Relaxed surfaces of Mn2SiO4 (Pnma)

Miller indices refer to the conventional cell with roughly a = 10.6 Å, b = 6.3 Å, c = 4.9 Å. A slab's termination, or an adsorbate's site, needn't be the most stable one. Unless it was free, the lattice is the bulk crystal's, which may come from another functional.

A (100) slab (8 Mn, 16 O and 4 Si atoms), relaxed in r2SCAN:
28
Lattice="4.8918 0 0 0 6.2495 0 0 0 24.1429" pbc="T T F"
Mn 2.83 4.687 7.553
O 3.392 0.235 7.704
O 3.392 2.89 7.704
Si 2.769 1.562 8.411
O 1.175 1.562 8.591
O 1.372 4.687 8.977
Mn 0.008 0.041 9.424
Mn 0.008 3.084 9.424
O 3.5 1.562 9.918
O 3.684 4.687 10.386
Si 2.068 4.687 10.505
O 1.39 3.38 11.209
O 1.39 5.995 11.209
Mn 2.37 1.562 11.714
Mn 4.815 4.687 12.429
O 3.836 0.255 12.933
O 3.836 2.87 12.933
Si 4.514 1.562 13.638
O 1.239 1.562 13.756
O 1.055 4.687 14.224
Mn 2.454 3.165 14.718
Mn 2.454 6.21 14.718
O 3.819 1.562 15.166
O 3.622 4.687 15.548
Si 0.323 4.687 15.73
O 0.946 3.36 16.439
O 0.946 6.015 16.439
Mn 0.384 1.562 16.591
